Relaxed structures from a DFT study of Si(OEt)4 adsorbed on bare NiSi(010), in the setting Pnma, whose b is the shortest axis

They can include metastable forms and reference structures, such as a clean host or a free molecule. Learned potentials proposed many of the starting structures, and made any amorphous part.

A slab (C8H20Ni80O4Si81), relaxed in rev-vdW-DF2 with the first 64 atoms held:
193
Lattice="15.1925 0 0 -1.3054 15.1363 0 0 0 31.279" pbc="T T F"
Si 0.968 0.356 5.045
Si 8.564 0.356 5.045
Si 4.069 0.995 5.045
Si 11.666 0.995 5.045
Ni 6.34 1.21 5.045
Ni 13.935 1.21 5.045
Ni 0.987 2.635 5.045
Ni 8.583 2.635 5.045
Si 4.44 4.14 5.045
Si 12.036 4.14 5.045
Si -0.054 4.779 5.045
Si 7.541 4.779 5.045
Ni 2.215 4.993 5.045
Ni 9.812 4.993 5.045
Ni 4.459 6.42 5.045
Ni 12.055 6.42 5.045
Si 0.315 7.924 5.045
Si 7.912 7.924 5.045
Si 3.417 8.563 5.045
Si 11.013 8.563 5.045
Ni 5.687 8.777 5.045
Ni 13.284 8.777 5.045
Ni 0.334 10.204 5.045
Ni 7.93 10.204 5.045
Si 3.787 11.708 5.045
Si 11.383 11.708 5.045
Si -0.707 12.347 5.045
Si 6.888 12.347 5.045
Ni 1.562 12.562 5.045
Ni 9.159 12.562 5.045
Ni 3.806 13.988 5.045
Ni 11.402 13.988 5.045
Ni 2.485 1.148 6.734
Ni 10.081 1.148 6.734
Ni 4.728 2.574 6.734
Ni 12.325 2.574 6.734
Si 6.998 2.789 6.734
Si 14.594 2.789 6.734
Si 2.504 3.429 6.734
Si 10.1 3.429 6.734
Ni 5.957 4.932 6.734
Ni 13.553 4.932 6.734
Ni 0.604 6.359 6.734
Ni 8.2 6.359 6.734
Si 2.874 6.574 6.734
Si 10.47 6.574 6.734
Si 5.975 7.212 6.734
Si 13.572 7.212 6.734
Ni 1.832 8.717 6.734
Ni 9.428 8.717 6.734
Ni 4.076 10.143 6.734
Ni 11.672 10.143 6.734
Si 6.346 10.357 6.734
Si 13.942 10.357 6.734
Si 1.851 10.996 6.734
Si 9.447 10.996 6.734
Ni 5.304 12.5 6.734
Ni 12.9 12.5 6.734
Ni -0.048 13.926 6.734
Ni 7.547 13.926 6.734
Si 2.221 14.141 6.734
Si 9.818 14.141 6.734
Si 5.323 14.781 6.734
Si 12.919 14.781 6.734
Si 8.466 0.464 8.279
Si 11.799 0.903 8.283
Si 11.92 4.253 8.268
Si 0.071 4.681 8.269
Si 0.208 8.046 8.267
Si 3.538 8.476 8.278
Si 3.684 11.816 8.283
Si 7.01 12.249 8.276
Ni 1.071 2.592 8.442
Ni 8.531 2.725 8.423
Ni 2.309 4.948 8.436
Ni 9.757 5.073 8.439
Ni 4.537 6.378 8.436
Ni 12 6.514 8.417
Ni 5.78 8.736 8.423
Ni 13.231 8.861 8.434
Ni 8.014 10.16 8.441
Ni 0.284 10.297 8.423
Ni 9.255 12.513 8.42
Ni 1.508 12.635 8.429
Ni 11.484 13.939 8.426
Ni 3.747 14.077 8.448
Si 1.069 0.311 8.483
Si 4.014 1.091 8.49
Ni 14.052 1.16 8.485
Ni 6.29 1.285 8.456
Si 4.529 4.093 8.495
Si 7.486 4.874 8.494
Si 8.009 7.88 8.494
Si 10.959 8.657 8.493
Si 11.484 11.657 8.496
Si -0.765 12.434 8.489
Ni 10.106 1.136 9.742
Ni 12.32 2.608 9.738
Ni 13.565 4.934 9.706
Ni 0.584 6.39 9.721
Ni 1.85 8.711 9.738
Ni 5.327 12.478 9.745
Ni 7.547 13.933 9.739
Ni 4.064 10.161 9.755
Si 14.585 2.892 10.031
Si 10.163 3.393 9.991
Si 2.832 6.644 9.981
Si 13.622 7.188 9.986
Si 6.31 10.406 9.996
Si 1.909 10.965 9.997
Si 9.783 14.189 9.986
Si 5.41 14.728 9.982
Si 7.024 2.741 10.241
Si 10.512 6.506 10.245
Si 5.907 7.248 10.246
Si 9.385 11.028 10.246
Ni 2.555 1.137 10.33
Ni 4.703 2.66 10.341
Si 2.358 3.441 10.285
Ni 6.02 4.94 10.32
Ni 8.197 6.433 10.321
Ni 9.509 8.717 10.325
Ni 11.669 10.211 10.328
Si 13.984 10.269 10.251
Ni 12.976 12.475 10.328
Ni -0.066 13.986 10.312
Si 2.227 14.019 10.254
Si 12.831 14.761 10.268
Si 4.446 0.726 11.64
Ni 13.666 1.494 11.567
Ni 8.898 2.394 11.613
Ni 1.913 5.33 11.6
Ni 12.404 6.157 11.632
Ni 5.414 9.086 11.636
Ni 0.682 9.936 11.64
Ni 8.888 12.869 11.634
Ni 4.128 13.736 11.596
Si 8.791 0.046 11.694
Si 0.697 0.722 11.677
Ni 6.658 1.024 11.668
Si 11.344 1.169 11.696
Si 12.223 3.821 11.71
Si 4.135 4.495 11.713
Ni 10.106 4.816 11.685
Si -0.428 5.049 11.665
Ni 4.242 6.723 11.687
Si 0.532 7.606 11.704
Si 7.639 8.251 11.748
Ni 13.595 8.582 11.705
Si 3.086 8.76 11.707
Ni 7.732 10.487 11.69
Si 4.017 11.392 11.724
Si -0.334 12.065 11.739
Ni 1.885 12.347 11.732
Si 6.572 12.518 11.705
Ni 11.173 14.259 11.707
Ni 0.714 2.992 11.847
Si 7.883 4.54 11.755
Si 11.371 8.308 11.754
Si 11.107 12.02 11.774
H 13.662 13.834 13.515
O 1.113 0.258 13.602
H 4.975 2.712 13.928
O 3.567 1.192 14.024
O 1.356 2.855 14.02
H 13.68 0.766 14.168
H 1.659 4.88 14.207
H 6.168 0.529 14.296
C -1.175 14.512 14.305
Si 1.999 1.417 14.455
H 14.404 4.352 14.573
C 4.616 1.984 14.675
C 14.186 0.149 14.928
C 1.33 4.056 14.861
H -0.594 13.923 15.029
C 5.733 1.079 15.144
H 12.143 14.564 15.315
C -0.064 4.281 15.398
H 4.175 2.548 15.515
H 6.528 1.688 15.601
H 2.064 3.935 15.673
H 14.52 0.788 15.756
H 5.378 0.348 15.884
H -0.091 5.227 15.959
O 1.801 1.241 16.058
H 14.825 3.465 16.069
H 1.524 14.564 16.307
C 2.472 0.283 16.908
H 3.356 0.777 17.343
H -0.654 14.447 17.574
C 0.217 14.967 17.996
H 1.165 0.693 18.576
H 0.732 14.277 18.679

A slab (C8H20Ni80O4Si81), relaxed in vdW-DF2 with the first 64 atoms held:
193
Lattice="15.6532 0 0 -1.345 15.5953 0 0 0 32.2276" pbc="T T F"
Si 0.997 0.367 5.198
Si 8.824 0.367 5.198
Si 4.193 1.025 5.198
Si 12.02 1.025 5.198
Ni 6.532 1.247 5.198
Ni 14.358 1.247 5.198
Ni 1.017 2.715 5.198
Ni 8.843 2.715 5.198
Si 4.574 4.266 5.198
Si 12.401 4.266 5.198
Si -0.056 4.923 5.198
Si 7.77 4.923 5.198
Ni 2.282 5.145 5.198
Ni 10.109 5.145 5.198
Ni 4.594 6.615 5.198
Ni 12.42 6.615 5.198
Si 0.324 8.164 5.198
Si 8.151 8.164 5.198
Si 3.52 8.823 5.198
Si 11.347 8.823 5.198
Ni 5.859 9.043 5.198
Ni 13.686 9.043 5.198
Ni 0.344 10.514 5.198
Ni 8.17 10.514 5.198
Si 3.902 12.063 5.198
Si 11.729 12.063 5.198
Si -0.729 12.722 5.198
Si 7.097 12.722 5.198
Ni 1.609 12.943 5.198
Ni 9.436 12.943 5.198
Ni 3.921 14.412 5.198
Ni 11.748 14.412 5.198
Ni 2.56 1.183 6.938
Ni 10.387 1.183 6.938
Ni 4.872 2.652 6.938
Ni 12.699 2.652 6.938
Si 7.211 2.873 6.938
Si 15.037 2.873 6.938
Si 2.58 3.533 6.938
Si 10.406 3.533 6.938
Ni 6.138 5.082 6.938
Ni 13.964 5.082 6.938
Ni 0.623 6.552 6.938
Ni 8.449 6.552 6.938
Si 2.961 6.773 6.938
Si 10.788 6.773 6.938
Si 6.157 7.431 6.938
Si 13.984 7.431 6.938
Ni 1.888 8.981 6.938
Ni 9.714 8.981 6.938
Ni 4.2 10.45 6.938
Ni 12.026 10.45 6.938
Si 6.538 10.672 6.938
Si 14.365 10.672 6.938
Si 1.908 11.33 6.938
Si 9.734 11.33 6.938
Ni 5.465 12.88 6.938
Ni 13.291 12.88 6.938
Ni -0.05 14.349 6.938
Ni 7.776 14.349 6.938
Si 2.288 14.57 6.938
Si 10.115 14.57 6.938
Si 5.484 15.229 6.938
Si 13.311 15.229 6.938
Si 8.832 0.41 8.64
Si 12.069 1.036 8.638
Si 12.4 4.308 8.639
Si -0.011 4.934 8.636
Si 0.33 8.217 8.631
Si 8.165 8.203 8.649
Si 3.564 8.832 8.64
Si 11.385 8.839 8.647
Si 3.91 12.108 8.641
Si 11.739 12.097 8.645
Si -0.692 12.738 8.645
Si 7.143 12.728 8.639
Ni 11.726 14.423 8.65
Si 1.022 0.409 8.654
Si 4.225 1.051 8.663
Ni 6.548 1.222 8.674
Ni 14.387 1.218 8.681
Ni 0.993 2.732 8.671
Ni 8.815 2.736 8.659
Si 4.59 4.301 8.653
Si 7.806 4.942 8.65
Ni 2.306 5.117 8.665
Ni 10.125 5.124 8.662
Ni 4.572 6.63 8.659
Ni 12.39 6.637 8.661
Ni 5.883 9.018 8.662
Ni 13.703 9.026 8.658
Ni 0.317 10.537 8.663
Ni 8.149 10.528 8.662
Ni 1.626 12.92 8.658
Ni 9.461 12.914 8.662
Ni 3.888 14.434 8.673
Ni 14.01 5.086 10.339
Ni 0.605 6.622 10.346
Ni 2.631 1.176 10.441
Ni 10.45 1.17 10.354
Ni 4.854 2.728 10.42
Ni 12.678 2.713 10.374
Si 7.171 2.901 10.39
Si 14.987 2.921 10.391
Si 2.584 3.494 10.41
Si 10.426 3.485 10.383
Ni 6.198 5.074 10.396
Ni 8.43 6.611 10.389
Si 2.916 6.798 10.374
Si 10.739 6.783 10.395
Si 6.173 7.388 10.395
Si 13.999 7.394 10.38
Ni 1.947 8.969 10.368
Ni 9.778 8.968 10.387
Ni 4.186 10.505 10.359
Ni 12.009 10.508 10.389
Si 6.493 10.682 10.385
Si 14.318 10.676 10.396
Si 1.93 11.279 10.382
Si 9.754 11.283 10.395
Ni 5.529 12.857 10.37
Ni 13.349 12.854 10.38
Ni -0.074 14.403 10.403
Ni 7.772 14.396 10.36
Si 2.231 14.555 10.396
Si 10.073 14.582 10.38
Si 5.531 15.169 10.374
Si 13.296 15.156 10.386
Ni 6.611 1.233 11.892
Ni 14.359 1.254 11.876
Ni 8.849 2.743 11.914
Ni 10.151 5.135 11.918
Ni 2.293 5.176 11.904
Ni 12.423 6.642 11.915
Ni 4.576 6.679 11.92
Ni 5.888 9.05 11.918
Ni 13.725 9.033 11.925
Ni 0.35 10.528 11.914
Ni 8.163 10.551 11.918
Ni 1.652 12.915 11.925
Ni 9.47 12.944 11.917
Ni 3.941 14.413 11.886
Ni 11.724 14.444 11.93
Si 0.883 0.515 11.966
Si 4.36 0.924 12.01
Ni 0.984 2.804 11.951
Si 8.792 0.44 12.069
Si 12.084 0.958 12.071
Si 12.34 4.349 12.071
Si 4.484 4.401 12.072
Si 0 4.921 12.053
Si 7.876 4.856 12.085
Si 0.255 8.234 12.065
Si 8.075 8.259 12.072
Si 3.603 8.787 12.073
Si 11.448 8.753 12.071
Si 3.835 12.121 12.076
Si 11.656 12.151 12.085
Si -0.625 12.631 12.059
Si 7.193 12.662 12.064
H 5.005 3.006 14.711
H -1.069 14.065 14.692
O 1.556 0.061 14.81
H 14.502 0.559 14.827
H 6.494 0.976 14.865
H 1.788 4.761 14.914
O 3.832 1.312 15.013
O 1.465 2.722 14.979
H 14.971 4.313 15.183
C -0.861 14.853 15.418
Si 2.255 1.383 15.512
C 4.857 2.25 15.489
C 1.416 4.031 15.638
C 14.874 0.063 15.725
C 6.149 1.488 15.766
H 6.93 2.184 16.085
C -0.02 4.344 16.051
H 12.751 14.98 16.087
H -0.465 14.38 16.322
H 4.503 2.759 16.392
H 15.057 0.817 16.493
H 2.08 4.033 16.507
H -0.072 5.344 16.49
H 6 0.743 16.551
H 15.278 3.62 16.788
O 2.147 1.381 17.161
H 1.838 15.169 17.473
C 2.875 0.462 18.035
H 3.78 0.97 18.381
H -0.256 15.154 18.867
C 1.983 0.081 19.213
H 1.673 0.973 19.759
H 1.18 15.019 19.897
